Relaxed surfaces of Ta5Nb2Te (P4/nmm)

Miller indices refer to the conventional cell with roughly a = 3.4 Å, c = 27.2 Å. A slab's termination, or an adsorbate's site, needn't be the most stable one. Unless it was free, the lattice is the bulk crystal's, which may come from another functional.

A (001) slab (4 Nb, 10 Ta and 2 Te atoms), relaxed in r2SCAN:
16
Lattice="3.3789 0 0 0 3.3789 0 0 0 38.8454" pbc="T T F"
Te 2.534 2.534 7.463
Nb 0.845 0.845 9.006
Nb 2.534 2.534 10.572
Ta 0.845 0.845 12.165
Ta 2.534 2.534 13.793
Ta 0.845 0.845 15.392
Ta 2.534 2.534 17.002
Ta 0.845 0.845 18.617
Ta 2.534 2.534 20.229
Ta 0.845 0.845 21.844
Ta 2.534 2.534 23.454
Ta 0.845 0.845 25.052
Ta 2.534 2.534 26.681
Nb 0.845 0.845 28.273
Nb 2.534 2.534 29.839
Te 0.845 0.845 31.383

A (001) slab with H added as an adsorbate (1 H, 16 Nb, 40 Ta and 8 Te atoms), relaxed in r2SCAN with the first 32 atoms held:
65
Lattice="6.7577 0 0 0 6.7577 0 0 0 38.8454" pbc="T T F"
Te 2.534 2.534 6.213
Te 5.913 2.534 6.213
Te 2.534 5.913 6.213
Te 5.913 5.913 6.213
Nb 0.845 0.845 7.756
Nb 4.224 0.845 7.756
Nb 0.845 4.224 7.756
Nb 4.224 4.224 7.756
Nb 2.534 2.534 9.322
Nb 5.913 2.534 9.322
Nb 2.534 5.913 9.322
Nb 5.913 5.913 9.322
Ta 0.845 0.845 10.915
Ta 4.224 0.845 10.915
Ta 0.845 4.224 10.915
Ta 4.224 4.224 10.915
Ta 2.534 2.534 12.543
Ta 5.913 2.534 12.543
Ta 2.534 5.913 12.543
Ta 5.913 5.913 12.543
Ta 0.845 0.845 14.142
Ta 4.224 0.845 14.142
Ta 0.845 4.224 14.142
Ta 4.224 4.224 14.142
Ta 2.534 2.534 15.752
Ta 5.913 2.534 15.752
Ta 2.534 5.913 15.752
Ta 5.913 5.913 15.752
Ta 0.845 0.845 17.367
Ta 4.224 0.845 17.367
Ta 0.845 4.224 17.367
Ta 4.224 4.224 17.367
Ta 2.534 2.534 18.968
Ta 5.913 2.534 18.964
Ta 2.534 5.913 18.964
Ta 5.913 5.913 18.973
Ta 0.847 0.847 20.583
Ta 4.222 0.847 20.583
Ta 0.847 4.222 20.583
Ta 4.222 4.222 20.583
Ta 2.534 2.534 22.173
Ta 5.913 2.534 22.189
Ta 2.534 5.913 22.189
Ta 5.913 5.913 22.193
Ta 0.851 0.851 23.782
Ta 4.217 0.851 23.782
Ta 0.851 4.217 23.782
Ta 4.217 4.217 23.782
Ta 5.913 5.913 25.348
Ta 5.913 2.534 25.42
Ta 2.534 5.913 25.42
Ta 2.534 2.534 25.45
Nb 0.845 0.845 27.004
Nb 4.223 0.845 27.004
Nb 0.845 4.223 27.004
Nb 4.223 4.223 27.004
Nb 5.913 5.913 28.487
Nb 5.913 2.534 28.589
Nb 2.534 5.913 28.589
Nb 2.534 2.534 28.733
Te 0.807 0.807 30.117
Te 4.261 0.807 30.117
Te 0.807 4.261 30.117
Te 4.261 4.261 30.117
H 2.534 2.534 30.525

A (001) slab with H added as an adsorbate (1 H, 16 Nb, 40 Ta and 8 Te atoms), relaxed in r2SCAN with the first 32 atoms held:
65
Lattice="6.7577 0 0 0 6.7577 0 0 0 38.8454" pbc="T T F"
Te 2.534 2.534 6.213
Te 5.913 2.534 6.213
Te 2.534 5.913 6.213
Te 5.913 5.913 6.213
Nb 0.845 0.845 7.756
Nb 4.224 0.845 7.756
Nb 0.845 4.224 7.756
Nb 4.224 4.224 7.756
Nb 2.534 2.534 9.322
Nb 5.913 2.534 9.322
Nb 2.534 5.913 9.322
Nb 5.913 5.913 9.322
Ta 0.845 0.845 10.915
Ta 4.224 0.845 10.915
Ta 0.845 4.224 10.915
Ta 4.224 4.224 10.915
Ta 2.534 2.534 12.543
Ta 5.913 2.534 12.543
Ta 2.534 5.913 12.543
Ta 5.913 5.913 12.543
Ta 0.845 0.845 14.142
Ta 4.224 0.845 14.142
Ta 0.845 4.224 14.142
Ta 4.224 4.224 14.142
Ta 2.534 2.534 15.752
Ta 5.913 2.534 15.752
Ta 2.534 5.913 15.752
Ta 5.913 5.913 15.752
Ta 0.845 0.845 17.367
Ta 4.224 0.845 17.367
Ta 0.845 4.224 17.367
Ta 4.224 4.224 17.367
Ta 2.534 2.534 18.966
Ta 5.913 2.534 18.968
Ta 2.534 5.913 18.966
Ta 5.913 5.914 18.968
Ta 0.845 0.845 20.585
Ta 4.223 0.845 20.585
Ta 0.844 4.224 20.582
Ta 4.224 4.224 20.582
Ta 2.534 2.533 22.186
Ta 5.913 2.534 22.191
Ta 2.534 5.914 22.186
Ta 5.913 5.913 22.191
Ta 0.853 0.845 23.782
Ta 4.215 0.845 23.782
Ta 0.853 4.224 23.788
Ta 4.216 4.224 23.788
Ta 2.534 2.548 25.415
Ta 5.913 2.543 25.408
Ta 2.534 5.9 25.415
Ta 5.913 5.904 25.408
Nb 0.778 0.845 27.007
Nb 4.29 0.845 27.007
Nb 0.845 4.224 27.035
Nb 4.223 4.224 27.035
H 2.534 0.845 27.698
Nb 5.913 2.534 28.585
Nb 2.534 2.554 28.63
Nb 2.534 5.894 28.63
Nb 5.913 5.914 28.585
Te 0.836 0.845 30.183
Te 4.232 0.845 30.183
Te 0.835 4.224 30.172
Te 4.233 4.224 30.172

A (001) slab with Cl added as an adsorbate (1 Cl, 16 Nb, 40 Ta and 8 Te atoms), relaxed in r2SCAN with the first 32 atoms held:
65
Lattice="6.7577 0 0 0 6.7577 0 0 0 38.8454" pbc="T T F"
Te 2.534 2.534 6.213
Te 5.913 2.534 6.213
Te 2.534 5.913 6.213
Te 5.913 5.913 6.213
Nb 0.845 0.845 7.756
Nb 4.224 0.845 7.756
Nb 0.845 4.224 7.756
Nb 4.224 4.224 7.756
Nb 2.534 2.534 9.322
Nb 5.913 2.534 9.322
Nb 2.534 5.913 9.322
Nb 5.913 5.913 9.322
Ta 0.845 0.845 10.915
Ta 4.224 0.845 10.915
Ta 0.845 4.224 10.915
Ta 4.224 4.224 10.915
Ta 2.534 2.534 12.543
Ta 5.913 2.534 12.543
Ta 2.534 5.913 12.543
Ta 5.913 5.913 12.543
Ta 0.845 0.845 14.142
Ta 4.224 0.845 14.142
Ta 0.845 4.224 14.142
Ta 4.224 4.224 14.142
Ta 2.534 2.534 15.752
Ta 5.913 2.534 15.752
Ta 2.534 5.913 15.752
Ta 5.913 5.913 15.752
Ta 0.845 0.845 17.367
Ta 4.224 0.845 17.367
Ta 0.845 4.224 17.367
Ta 4.224 4.224 17.367
Ta 2.534 2.534 18.964
Ta 5.913 2.534 18.966
Ta 2.534 5.913 18.966
Ta 5.913 5.913 18.966
Ta 0.845 0.845 20.585
Ta 4.223 0.845 20.585
Ta 0.845 4.223 20.585
Ta 4.223 4.223 20.585
Ta 2.534 2.534 22.186
Ta 5.913 2.534 22.188
Ta 2.534 5.912 22.188
Ta 5.913 5.913 22.188
Ta 0.847 0.846 23.78
Ta 4.222 0.846 23.78
Ta 0.846 4.221 23.78
Ta 4.222 4.221 23.78
Ta 2.534 2.534 25.425
Ta 5.913 2.533 25.411
Ta 2.534 5.913 25.411
Ta 5.913 5.913 25.404
Nb 0.847 0.847 27.008
Nb 4.222 0.847 27.008
Nb 0.847 4.222 27.008
Nb 4.221 4.222 27.008
Nb 5.913 5.913 28.539
Nb 2.534 2.534 28.644
Nb 5.913 2.535 28.594
Nb 2.534 5.913 28.595
Te 0.832 0.834 30.11
Te 4.236 0.834 30.11
Te 0.833 4.235 30.11
Te 4.235 4.235 30.11
Cl 2.534 2.534 32.233

A (001) slab with Cl added as an adsorbate (1 Cl, 16 Nb, 40 Ta and 8 Te atoms), relaxed in r2SCAN with the first 32 atoms held:
65
Lattice="6.7577 0 0 0 6.7577 0 0 0 38.8454" pbc="T T F"
Te 2.534 2.534 6.213
Te 5.913 2.534 6.213
Te 2.534 5.913 6.213
Te 5.913 5.913 6.213
Nb 0.845 0.845 7.756
Nb 4.224 0.845 7.756
Nb 0.845 4.224 7.756
Nb 4.224 4.224 7.756
Nb 2.534 2.534 9.322
Nb 5.913 2.534 9.322
Nb 2.534 5.913 9.322
Nb 5.913 5.913 9.322
Ta 0.845 0.845 10.915
Ta 4.224 0.845 10.915
Ta 0.845 4.224 10.915
Ta 4.224 4.224 10.915
Ta 2.534 2.534 12.543
Ta 5.913 2.534 12.543
Ta 2.534 5.913 12.543
Ta 5.913 5.913 12.543
Ta 0.845 0.845 14.142
Ta 4.224 0.845 14.142
Ta 0.845 4.224 14.142
Ta 4.224 4.224 14.142
Ta 2.534 2.534 15.752
Ta 5.913 2.534 15.752
Ta 2.534 5.913 15.752
Ta 5.913 5.913 15.752
Ta 0.845 0.845 17.367
Ta 4.224 0.845 17.367
Ta 0.845 4.224 17.367
Ta 4.224 4.224 17.367
Ta 2.534 2.534 18.969
Ta 5.913 2.534 18.969
Ta 2.534 5.913 18.969
Ta 5.913 5.913 18.969
Ta 0.845 0.845 20.591
Ta 4.224 0.845 20.587
Ta 0.845 4.224 20.587
Ta 4.224 4.224 20.586
Ta 2.535 2.535 22.194
Ta 5.912 2.535 22.194
Ta 2.535 5.912 22.194
Ta 5.912 5.912 22.194
Ta 0.845 0.845 23.782
Ta 4.224 0.845 23.788
Ta 0.845 4.224 23.788
Ta 4.224 4.224 23.791
Ta 2.539 2.539 25.416
Ta 5.909 2.539 25.416
Ta 2.539 5.909 25.416
Ta 5.909 5.909 25.416
Nb 0.845 0.845 26.973
Nb 4.224 0.845 27.018
Nb 0.845 4.224 27.018
Nb 4.224 4.224 27.034
Nb 2.528 2.528 28.595
Nb 5.92 2.528 28.595
Nb 2.528 5.92 28.595
Nb 5.92 5.92 28.595
Te 0.845 0.845 30.079
Te 4.224 0.845 30.149
Te 0.845 4.224 30.149
Te 4.224 4.224 30.155
Cl 0.845 0.845 32.697
